Relaxed structures: PtSe2 on PtTeSe

In the stack, the two sheets are strained by up to about 3% to share a cell.

The stack (Pt25Se38Te12), relaxed in r2SCAN+rVV10:
75
Lattice="13.2887 0 0 6.6444 11.5084 0 0 0 22.7119" pbc="T T F"
Te 7.753 1.917 7.002
Te 14.395 1.919 7.002
Te 4.426 3.835 7
Te 11.075 3.838 7
Te 7.751 5.756 7.002
Te 14.394 5.755 6.996
Te 4.429 7.671 7
Te 11.076 7.675 6.999
Te 7.752 9.59 7.005
Te 14.399 9.587 6.998
Te 11.074 11.507 7.002
Te 17.719 11.507 7.003
Pt 0.001 -0.001 8.423
Pt 3.32 1.917 8.421
Pt 9.969 1.918 8.418
Pt 6.643 3.837 8.415
Pt 13.289 3.836 8.421
Pt 9.967 5.756 8.417
Pt 16.609 5.754 8.417
Pt 6.644 7.674 8.422
Pt 13.289 7.672 8.421
Pt 9.966 9.591 8.423
Pt 16.613 9.589 8.421
Pt 13.29 11.507 8.416
Se 8.868 0.001 9.719
Se 5.539 1.908 9.715
Se 12.187 1.926 9.728
Se 2.213 3.834 9.729
Se 8.858 3.844 9.711
Se 5.525 5.752 9.72
Se 12.182 5.76 9.729
Se 8.854 7.674 9.729
Se 15.502 7.671 9.731
Se 12.187 9.584 9.729
Se 18.824 9.592 9.733
Se 8.861 11.505 9.733
Se 7.467 9.613 13.047
Se 11.549 0.754 13.055
Se 1.841 1.651 13.05
Se 5.419 2.539 13.069
Se 9.002 3.411 13.073
Se 12.579 4.298 13.054
Se 16.155 5.193 13.054
Se 6.45 6.075 13.062
Se 10.029 6.955 13.055
Se 13.599 7.841 13.051
Se 17.174 8.725 13.051
Se 11.04 10.501 13.054
Se 14.612 11.378 13.064
Pt 0.311 0.17 14.379
Pt 3.886 1.055 14.385
Pt 7.466 1.939 14.391
Pt 11.044 2.825 14.387
Pt 14.622 3.712 14.382
Pt 4.909 4.599 14.388
Pt 8.49 5.484 14.388
Pt 12.067 6.366 14.384
Pt 15.644 7.253 14.383
Pt 5.932 8.14 14.382
Pt 9.508 9.023 14.38
Pt 13.085 9.906 14.385
Pt 16.664 10.791 14.384
Se 5.928 0.463 15.715
Se 9.511 1.348 15.715
Se 13.092 2.235 15.713
Se 3.378 3.122 15.715
Se 6.956 4.008 15.716
Se 10.535 4.891 15.716
Se 14.112 5.777 15.716
Se 4.398 6.667 15.716
Se 7.976 7.549 15.713
Se 11.551 8.429 15.715
Se 15.129 9.317 15.717
Se 18.71 10.204 15.712
Se 8.997 11.087 15.712
